Relaxed structures from a DFT study of trisilylamine adsorbed on amorphous InGaZnO4 with 6.9 OH per nm²

They can include metastable forms and reference structures, such as a clean host or a free molecule. Learned potentials proposed many of the starting structures, and made any amorphous part.

A slab (Ga12H23In12NO55Si3Zn12), relaxed in r2SCAN+rVV10 with the first 49 atoms held:
118
Lattice="10.829 0 0 0.3179 10.7511 0 0 0 33" pbc="T T F"
H 6.159 1.301 5.038
H 9.985 6.903 5
O 6.706 1.677 5.732
H 1.831 8.44 5.737
O 10.09 6.826 5.95
H 6.772 5.285 6.134
O 8.868 9.608 6.05
O 2.513 8.651 6.381
H 3.297 10.146 6.561
Zn 3.717 7.121 6.902
Zn 6.086 3.032 7.03
O 6.423 4.947 6.963
O 2.601 5.678 7.016
In 7.698 0.346 7.124
Zn 0.766 6.134 7.088
Ga 9.493 8.29 7.071
O 3.888 10.652 7.162
O 5.386 7.717 7.442
O 4.489 2.702 8.114
O 0.259 7.92 8.051
O 1.716 3.176 8.243
Zn 1.709 9.127 8.236
Ga 4.83 9.322 8.173
O 7.258 2.042 8.269
In 2.622 1.39 8.402
H 9.552 5.044 8.396
O 10.501 5.272 8.447
O 8.415 7.617 8.45
O 6.345 10.305 8.376
In 3.377 4.463 8.578
In 6.727 6.307 8.645
O 9.246 10.389 8.787
O 0.994 0.127 8.881
O 3.435 8.629 9.243
In 5.629 1.426 9.6
O 8.09 4.944 9.619
O 4.987 5.459 9.582
Ga 10.218 0.599 9.681
O 9.913 2.411 9.734
Zn 8.079 2.971 9.749
In 10.23 7.105 9.838
In 7.68 9.351 9.783
In 0.573 3.853 9.89
O 3.678 0.929 10.12
O 2.184 5.177 10.183
Zn 4.381 7.154 10.381
O 6.287 7.765 10.385
O 6.467 2.804 10.964
Zn 2.419 8.977 10.968
O 0.566 8.505 10.881
O 6.589 0.077 10.972
O 1.534 2.358 11.117
O 10.397 5.535 11.212
Zn 5.673 4.573 11.285
Ga 8.677 4.973 11.437
O 8.77 8.321 11.432
O 9.959 0.347 11.521
Ga 2.892 1.193 11.86
O 3.298 7.317 11.902
Ga 7.127 7.542 12.082
Ga 10.277 9.342 12.078
O 8.904 3.301 12.212
O 7.183 5.714 12.218
In 2.305 5.426 12.276
O 3.051 10.105 12.329
In 10.753 2.178 12.454
In 6.532 1.258 12.598
O 4.254 4.601 12.637
O 4.454 1.657 12.848
Zn 4.1 8.606 13.145
O 6.003 8.481 13.19
O 1.631 1.34 13.453
O 0.976 4.054 13.533
Ga 4.71 3.246 13.755
O 1.316 6.588 13.817
O 10.817 9.638 13.817
O 6.587 2.928 14.034
Ga 8.392 3.341 14.018
O 7.427 0.021 14.061
Zn 1.903 10.299 14.175
H 1.868 7.264 14.268
O 9.727 2.101 14.442
O 8.406 7.901 14.38
Ga 7.056 9.157 14.548
O 9.114 4.925 14.561
O 2.898 8.672 14.723
Zn 9.219 0.31 14.759
Ga 0.231 5.331 14.753
In 1.534 2.554 15.109
O 3.587 3.183 15.229
Zn 10.346 8.419 15.211
Ga 8.547 6.418 15.457
H 3.324 8.706 15.585
H 5.405 5.023 15.824
H 5.343 0.905 15.855
O 10.34 6.686 15.937
O 1.448 0.655 16.012
H 4.095 3.156 16.075
O 6.217 8.837 16.141
O 0.892 4.234 16.194
O 9.964 10.01 16.346
H 0.688 0.411 16.555
H 7.492 1.693 16.635
O 7.208 6.373 16.693
H 6.71 7.226 16.669
H 5.98 9.602 16.673
H 7.54 4.086 16.85
Si 6.055 1.553 16.991
H 0.427 4.283 17.033
Si 6.19 4.685 17.043
H 9.325 9.931 17.059
N 5.348 3.061 17.426
H 5.98 0.575 18.121
H 5.777 5.345 18.306
H 3.254 4.216 18.53
Si 4.219 3.107 18.743
H 3.456 1.831 18.778
H 4.877 3.302 20.061

A slab (Ga12H23In12NO55Si3Zn12), relaxed in r2SCAN+rVV10 with the first 49 atoms held:
118
Lattice="10.829 0 0 0.3179 10.7511 0 0 0 33" pbc="T T F"
H 6.159 1.301 5.038
H 9.985 6.903 5
O 6.706 1.677 5.732
H 1.831 8.44 5.737
O 10.09 6.826 5.95
H 6.772 5.285 6.134
O 8.868 9.608 6.05
O 2.513 8.651 6.381
H 3.297 10.146 6.561
Zn 3.717 7.121 6.902
Zn 6.086 3.032 7.03
O 6.423 4.947 6.963
O 2.601 5.678 7.016
In 7.698 0.346 7.124
Zn 0.766 6.134 7.088
Ga 9.493 8.29 7.071
O 3.888 10.652 7.162
O 5.386 7.717 7.442
O 4.489 2.702 8.114
O 0.259 7.92 8.051
O 1.716 3.176 8.243
Zn 1.709 9.127 8.236
Ga 4.83 9.322 8.173
O 7.258 2.042 8.269
In 2.622 1.39 8.402
H 9.552 5.044 8.396
O 10.501 5.272 8.447
O 8.415 7.617 8.45
O 6.345 10.305 8.376
In 3.377 4.463 8.578
In 6.727 6.307 8.645
O 9.246 10.389 8.787
O 0.994 0.127 8.881
O 3.435 8.629 9.243
In 5.629 1.426 9.6
O 8.09 4.944 9.619
O 4.987 5.459 9.582
Ga 10.218 0.599 9.681
O 9.913 2.411 9.734
Zn 8.079 2.971 9.749
In 10.23 7.105 9.838
In 7.68 9.351 9.783
In 0.573 3.853 9.89
O 3.678 0.929 10.12
O 2.184 5.177 10.183
Zn 4.381 7.154 10.381
O 6.287 7.765 10.385
O 6.467 2.804 10.964
Zn 2.419 8.977 10.968
O 0.566 8.504 10.883
O 6.588 0.076 10.974
O 1.534 2.357 11.115
O 10.398 5.537 11.213
Zn 5.677 4.574 11.281
Ga 8.678 4.974 11.438
O 8.769 8.322 11.436
O 9.958 0.347 11.52
Ga 2.894 1.193 11.861
O 3.297 7.317 11.901
Ga 7.125 7.54 12.079
Ga 10.278 9.343 12.078
O 8.901 3.302 12.21
O 7.182 5.714 12.216
In 2.306 5.422 12.275
O 3.059 10.103 12.327
In 10.753 2.178 12.455
In 6.534 1.256 12.602
O 4.256 4.603 12.63
O 4.455 1.659 12.855
Zn 4.105 8.602 13.144
O 6.01 8.473 13.197
O 1.635 1.335 13.448
O 0.959 4.04 13.526
Ga 4.719 3.253 13.75
O 10.825 9.636 13.816
O 1.357 6.55 13.852
O 6.59 2.929 14.035
Ga 8.397 3.344 14.018
O 7.425 0.018 14.071
Zn 1.911 10.295 14.174
H 1.892 7.247 14.29
O 9.724 2.095 14.431
O 8.417 7.907 14.414
O 9.111 4.936 14.551
Ga 7.057 9.152 14.558
O 2.91 8.668 14.726
Zn 9.22 0.309 14.764
Ga 0.225 5.309 14.761
In 1.559 2.552 15.1
O 3.598 3.223 15.232
Zn 10.356 8.42 15.214
Ga 8.567 6.416 15.482
H 3.35 8.721 15.581
H 5.425 5.034 15.814
H 5.336 0.911 15.87
O 10.366 6.685 15.938
O 1.49 0.652 16.005
H 4.121 3.164 16.069
O 6.193 8.832 16.14
O 0.735 4.135 16.209
O 9.987 10.014 16.347
H 0.735 0.42 16.562
H 7.484 1.71 16.646
O 7.218 6.381 16.712
H 6.719 7.234 16.674
H 5.991 9.595 16.688
H 7.541 4.094 16.878
Si 6.048 1.566 17.002
H 1.133 4.518 16.996
Si 6.195 4.706 17.045
H 9.362 9.942 17.072
N 5.337 3.078 17.422
H 5.973 0.594 18.138
H 5.746 5.367 18.296
H 3.152 4.193 18.372
Si 4.161 3.141 18.69
H 3.442 1.842 18.769
H 4.741 3.457 20.019

A slab (Ga12H23In12NO55Si3Zn12), relaxed in r2SCAN+rVV10 with the first 49 atoms held:
118
Lattice="10.829 0 0 0.3179 10.7511 0 0 0 33" pbc="T T F"
H 6.159 1.301 5.038
H 9.985 6.903 5
O 6.706 1.677 5.732
H 1.831 8.44 5.737
O 10.09 6.826 5.95
H 6.772 5.285 6.134
O 8.868 9.608 6.05
O 2.513 8.651 6.381
H 3.297 10.146 6.561
Zn 3.717 7.121 6.902
Zn 6.086 3.032 7.03
O 6.423 4.947 6.963
O 2.601 5.678 7.016
In 7.698 0.346 7.124
Zn 0.766 6.134 7.088
Ga 9.493 8.29 7.071
O 3.888 10.652 7.162
O 5.386 7.717 7.442
O 4.489 2.702 8.114
O 0.259 7.92 8.051
O 1.716 3.176 8.243
Zn 1.709 9.127 8.236
Ga 4.83 9.322 8.173
O 7.258 2.042 8.269
In 2.622 1.39 8.402
H 9.552 5.044 8.396
O 10.501 5.272 8.447
O 8.415 7.617 8.45
O 6.345 10.305 8.376
In 3.377 4.463 8.578
In 6.727 6.307 8.645
O 9.246 10.389 8.787
O 0.994 0.127 8.881
O 3.435 8.629 9.243
In 5.629 1.426 9.6
O 8.09 4.944 9.619
O 4.987 5.459 9.582
Ga 10.218 0.599 9.681
O 9.913 2.411 9.734
Zn 8.079 2.971 9.749
In 10.23 7.105 9.838
In 7.68 9.351 9.783
In 0.573 3.853 9.89
O 3.678 0.929 10.12
O 2.184 5.177 10.183
Zn 4.381 7.154 10.381
O 6.287 7.765 10.385
O 6.467 2.804 10.964
Zn 2.419 8.977 10.968
O 0.567 8.503 10.878
O 6.591 0.079 10.975
O 1.533 2.359 11.117
O 10.404 5.542 11.214
Zn 5.689 4.578 11.276
Ga 8.681 4.983 11.434
O 8.77 8.32 11.441
O 9.958 0.34 11.518
Ga 2.886 1.191 11.859
O 3.292 7.321 11.9
Ga 7.119 7.552 12.083
Ga 10.281 9.335 12.081
O 8.912 3.309 12.195
O 7.193 5.725 12.223
In 2.299 5.435 12.275
O 3.048 10.108 12.323
In 10.746 2.167 12.444
In 6.508 1.226 12.622
O 4.268 4.634 12.631
O 4.433 1.667 12.874
O 6.001 8.506 13.164
Zn 4.096 8.608 13.152
O 1.63 1.333 13.45
O 0.95 4.059 13.53
Ga 4.733 3.267 13.729
O 10.807 9.613 13.821
O 1.35 6.571 13.86
O 6.589 2.932 14.01
Ga 8.396 3.328 13.994
O 7.361 0.017 14.132
Zn 1.893 10.287 14.176
H 1.877 7.268 14.306
O 9.72 2.071 14.411
O 8.36 7.923 14.491
O 9.108 4.89 14.598
Ga 6.97 9.145 14.613
O 2.917 8.685 14.739
Zn 9.179 0.288 14.762
Ga 0.209 5.339 14.761
In 1.527 2.559 15.084
O 3.604 3.29 15.223
Zn 10.29 8.421 15.247
Ga 8.483 6.382 15.493
H 4.247 0.572 15.635
H 3.421 8.796 15.556
H 3.611 4.111 15.729
O 10.297 6.668 15.947
O 1.454 0.673 16.01
O 5.927 8.972 16.092
O 0.978 4.269 16.191
H 6.052 8.065 16.418
O 10.048 10.052 16.352
H 0.673 0.416 16.524
O 7.022 6.264 16.537
H 7.936 1.944 16.649
H 0.53 4.311 17.04
H 6.92 5.444 17.025
Si 4.24 0.579 17.121
H 5.941 3.216 17.09
H 9.408 9.959 17.067
H 3.541 1.802 17.592
Si 6.797 2.113 17.603
H 3.893 10.133 17.674
N 5.862 0.678 17.785
H 7.974 9.393 17.859
Si 6.873 10.069 18.602
H 7.399 2.531 18.896
H 5.852 9.064 18.957
H 7.516 10.581 19.845

A slab (Ga12H23In12NO55Si3Zn12), relaxed in r2SCAN+rVV10 with the first 49 atoms held:
118
Lattice="10.829 0 0 0.3179 10.7511 0 0 0 33" pbc="T T F"
H 6.159 1.301 5.038
H 9.985 6.903 5
O 6.706 1.677 5.732
H 1.831 8.44 5.737
O 10.09 6.826 5.95
H 6.772 5.285 6.134
O 8.868 9.608 6.05
O 2.513 8.651 6.381
H 3.297 10.146 6.561
Zn 3.717 7.121 6.902
Zn 6.086 3.032 7.03
O 6.423 4.947 6.963
O 2.601 5.678 7.016
In 7.698 0.346 7.124
Zn 0.766 6.134 7.088
Ga 9.493 8.29 7.071
O 3.888 10.652 7.162
O 5.386 7.717 7.442
O 4.489 2.702 8.114
O 0.259 7.92 8.051
O 1.716 3.176 8.243
Zn 1.709 9.127 8.236
Ga 4.83 9.322 8.173
O 7.258 2.042 8.269
In 2.622 1.39 8.402
H 9.552 5.044 8.396
O 10.501 5.272 8.447
O 8.415 7.617 8.45
O 6.345 10.305 8.376
In 3.377 4.463 8.578
In 6.727 6.307 8.645
O 9.246 10.389 8.787
O 0.994 0.127 8.881
O 3.435 8.629 9.243
In 5.629 1.426 9.6
O 8.09 4.944 9.619
O 4.987 5.459 9.582
Ga 10.218 0.599 9.681
O 9.913 2.411 9.734
Zn 8.079 2.971 9.749
In 10.23 7.105 9.838
In 7.68 9.351 9.783
In 0.573 3.853 9.89
O 3.678 0.929 10.12
O 2.184 5.177 10.183
Zn 4.381 7.154 10.381
O 6.287 7.765 10.385
O 6.467 2.804 10.964
Zn 2.419 8.977 10.968
O 0.568 8.505 10.876
O 6.576 0.071 10.961
O 1.54 2.363 11.12
O 10.394 5.533 11.211
Zn 5.667 4.575 11.293
Ga 8.671 4.976 11.437
O 8.771 8.324 11.425
O 9.969 0.349 11.521
Ga 2.899 1.193 11.859
O 3.313 7.316 11.917
Ga 7.131 7.55 12.104
Ga 10.276 9.34 12.073
O 8.91 3.304 12.213
O 7.173 5.716 12.214
In 2.3 5.427 12.277
O 3.05 10.104 12.326
In 10.76 2.182 12.452
In 6.557 1.268 12.575
O 4.237 4.565 12.641
O 4.464 1.625 12.854
Zn 4.117 8.623 13.143
O 6.019 8.501 13.236
O 1.647 1.346 13.457
O 0.978 4.062 13.545
Ga 4.718 3.21 13.755
O 1.265 6.609 13.78
O 10.833 9.626 13.807
O 7.512 0.038 13.97
O 6.592 2.928 14.008
Ga 8.394 3.338 14.016
H 1.826 7.269 14.238
Zn 1.895 10.296 14.156
O 8.418 7.853 14.315
O 9.754 2.117 14.45
Ga 7.155 9.188 14.53
O 9.095 4.906 14.606
Zn 9.274 0.316 14.746
O 2.911 8.69 14.724
Ga 0.208 5.34 14.754
H 5.072 5.91 14.993
In 1.512 2.551 15.113
Zn 10.321 8.402 15.189
O 3.636 3.053 15.268
Ga 8.504 6.41 15.486
H 3.273 8.741 15.615
O 10.322 6.681 15.936
O 1.389 0.646 16.001
H 2.923 6.06 16.039
H 3.938 3.547 16.055
O 0.904 4.242 16.201
Si 4.385 6.111 16.292
O 6.671 9.168 16.285
O 9.861 9.973 16.33
H 7.043 3.809 16.529
H 0.657 0.411 16.585
H 6.193 9.946 16.585
O 7.167 6.386 16.693
H 6.901 7.312 16.843
H 4.671 7.447 16.868
H 9.072 9.835 16.868
H 0.409 4.269 17.024
N 4.684 4.785 17.393
Si 6.237 4.051 17.747
H 5.862 2.702 18.272
H 2.73 3.208 18.305
Si 3.469 4.463 18.609
H 2.511 5.593 18.665
H 7.004 4.72 18.817
H 4.125 4.303 19.93

A slab (Ga12H23In12NO55Si3Zn12), relaxed in r2SCAN+rVV10 with the first 49 atoms held:
118
Lattice="10.829 0 0 0.3179 10.7511 0 0 0 33" pbc="T T F"
H 6.159 1.301 5.038
H 9.985 6.903 5
O 6.706 1.677 5.732
H 1.831 8.44 5.737
O 10.09 6.826 5.95
H 6.772 5.285 6.134
O 8.868 9.608 6.05
O 2.513 8.651 6.381
H 3.297 10.146 6.561
Zn 3.717 7.121 6.902
Zn 6.086 3.032 7.03
O 6.423 4.947 6.963
O 2.601 5.678 7.016
In 7.698 0.346 7.124
Zn 0.766 6.134 7.088
Ga 9.493 8.29 7.071
O 3.888 10.652 7.162
O 5.386 7.717 7.442
O 4.489 2.702 8.114
O 0.259 7.92 8.051
O 1.716 3.176 8.243
Zn 1.709 9.127 8.236
Ga 4.83 9.322 8.173
O 7.258 2.042 8.269
In 2.622 1.39 8.402
H 9.552 5.044 8.396
O 10.501 5.272 8.447
O 8.415 7.617 8.45
O 6.345 10.305 8.376
In 3.377 4.463 8.578
In 6.727 6.307 8.645
O 9.246 10.389 8.787
O 0.994 0.127 8.881
O 3.435 8.629 9.243
In 5.629 1.426 9.6
O 8.09 4.944 9.619
O 4.987 5.459 9.582
Ga 10.218 0.599 9.681
O 9.913 2.411 9.734
Zn 8.079 2.971 9.749
In 10.23 7.105 9.838
In 7.68 9.351 9.783
In 0.573 3.853 9.89
O 3.678 0.929 10.12
O 2.184 5.177 10.183
Zn 4.381 7.154 10.381
O 6.287 7.765 10.385
O 6.467 2.804 10.964
Zn 2.419 8.977 10.968
O 0.566 8.483 10.943
O 6.52 0.037 10.996
O 1.599 2.488 11.243
Zn 5.452 4.39 11.152
O 10.435 5.544 11.233
Ga 8.707 4.995 11.437
O 9.976 0.343 11.532
O 8.747 8.402 11.491
Ga 2.927 1.197 11.893
O 3.271 7.271 11.949
Ga 7.086 7.702 12.043
Ga 10.283 9.344 12.126
In 2.385 5.339 12.225
O 8.971 3.37 12.315
In 10.751 2.108 12.437
O 3.037 10.104 12.361
In 6.523 1.202 12.629
O 7.525 5.96 12.565
O 4.368 4.636 12.721
O 4.455 1.707 12.93
Zn 4.025 8.58 13.218
O 5.959 8.375 13.314
O 1.613 1.332 13.503
O 1.18 4.325 13.709
Ga 4.839 3.275 13.87
O 10.723 9.553 13.905
O 7.792 10.683 14.044
O 6.672 2.824 14.069
Ga 8.454 3.264 14.105
Zn 1.82 10.246 14.211
H 5.335 5.844 14.357
O 9.828 2.096 14.52
Ga 7.601 6.125 14.489
Ga 6.897 9.223 14.689
Zn 9.254 0.275 14.755
O 2.799 8.589 14.778
O 9.005 4.928 14.851
Ga 10.883 5.174 14.866
O 5.962 5.518 15.023
H 1.366 7.299 14.955
O 8.125 7.817 14.966
In 1.588 2.534 15.16
O 0.492 6.928 15.216
O 3.68 3.178 15.363
Zn 9.975 8.339 15.4
H 3.313 8.763 15.579
H 3.851 3.882 16.003
O 5.694 9.537 16.007
O 1.478 0.623 16.056
H 5.548 10.482 16.121
O 0.603 4.081 16.352
O 9.861 10.019 16.436
H 0.726 0.402 16.622
H 7.241 3.359 16.694
H 10.685 3.739 16.862
H 5.087 7.257 16.959
H 9.162 10.033 17.096
O 9.603 7.02 17.349
H 4.721 4.877 17.51
H 10.443 6.697 17.687
Si 5.44 6.136 17.844
Si 7.607 4.093 17.927
N 7.154 5.766 17.858
H 9.086 4.032 18.115
H 7.586 8.286 18.231
Si 8.272 6.98 18.337
H 6.978 3.408 19.086
H 5.024 6.484 19.232
H 8.786 6.742 19.709

A slab (Ga12H23In12NO55Si3Zn12), relaxed in r2SCAN+rVV10 with the first 49 atoms held:
118
Lattice="10.829 0 0 0.3179 10.7511 0 0 0 33" pbc="T T F"
H 6.159 1.301 5.038
H 9.985 6.903 5
O 6.706 1.677 5.732
H 1.831 8.44 5.737
O 10.09 6.826 5.95
H 6.772 5.285 6.134
O 8.868 9.608 6.05
O 2.513 8.651 6.381
H 3.297 10.146 6.561
Zn 3.717 7.121 6.902
Zn 6.086 3.032 7.03
O 6.423 4.947 6.963
O 2.601 5.678 7.016
In 7.698 0.346 7.124
Zn 0.766 6.134 7.088
Ga 9.493 8.29 7.071
O 3.888 10.652 7.162
O 5.386 7.717 7.442
O 4.489 2.702 8.114
O 0.259 7.92 8.051
O 1.716 3.176 8.243
Zn 1.709 9.127 8.236
Ga 4.83 9.322 8.173
O 7.258 2.042 8.269
In 2.622 1.39 8.402
H 9.552 5.044 8.396
O 10.501 5.272 8.447
O 8.415 7.617 8.45
O 6.345 10.305 8.376
In 3.377 4.463 8.578
In 6.727 6.307 8.645
O 9.246 10.389 8.787
O 0.994 0.127 8.881
O 3.435 8.629 9.243
In 5.629 1.426 9.6
O 8.09 4.944 9.619
O 4.987 5.459 9.582
Ga 10.218 0.599 9.681
O 9.913 2.411 9.734
Zn 8.079 2.971 9.749
In 10.23 7.105 9.838
In 7.68 9.351 9.783
In 0.573 3.853 9.89
O 3.678 0.929 10.12
O 2.184 5.177 10.183
Zn 4.381 7.154 10.381
O 6.287 7.765 10.385
O 6.467 2.804 10.964
Zn 2.419 8.977 10.968
O 0.553 8.521 10.879
O 6.566 0.067 10.969
O 1.548 2.367 11.138
O 10.403 5.538 11.199
Zn 5.663 4.556 11.271
Ga 8.681 4.988 11.422
O 9.967 0.337 11.53
O 8.755 8.309 11.471
Ga 2.911 1.193 11.888
O 3.294 7.311 11.9
Ga 7.098 7.539 12.055
Ga 10.271 9.331 12.105
O 8.941 3.346 12.224
O 7.183 5.714 12.203
In 2.316 5.418 12.27
O 3.081 10.101 12.319
In 10.755 2.169 12.453
In 6.507 1.224 12.615
O 4.295 4.641 12.671
O 4.443 1.723 12.916
O 5.991 8.373 13.228
Zn 4.08 8.595 13.18
O 1.609 1.279 13.464
O 0.991 4.036 13.527
O 1.145 6.582 13.678
Ga 4.829 3.323 13.823
O 10.717 9.54 13.881
O 6.664 2.854 14.016
Ga 8.429 3.409 14.022
O 7.763 10.658 13.971
H 5.97 5.833 14.116
H 1.642 7.274 14.162
Zn 1.815 10.246 14.216
O 9.727 2.119 14.441
Ga 6.936 9.15 14.626
Zn 9.192 0.321 14.696
O 9.095 5.024 14.66
Ga 10.974 5.316 14.688
O 2.817 8.627 14.696
O 8.192 7.801 14.876
O 6.134 5.513 15.012
In 1.567 2.546 15.076
O 3.647 3.232 15.292
Zn 10 8.395 15.345
H 3.286 8.695 15.538
Ga 7.772 6.115 15.6
H 3.759 3.985 15.885
O 5.722 9.432 15.938
O 1.384 0.666 16.023
O 10.842 6.807 16.061
H 5.611 10.368 16.131
O 0.79 4.177 16.178
O 9.753 10.079 16.368
H 0.619 0.485 16.584
H 0.132 4.017 16.862
H 9.004 10.089 16.97
H 7.985 5.966 17.121
H 2.353 6.424 17.076
Si 0.948 6.768 17.413
H 3.42 9.066 17.371
N 1.008 8.303 18.208
H 0.367 5.777 18.357
H 9.239 8.203 18.553
Si 2.552 9.026 18.567
Si 10.46 8.81 19.143
H 2.303 10.398 19.071
H 10.34 10.287 19.156
H 3.274 8.267 19.623
H 10.571 8.352 20.553
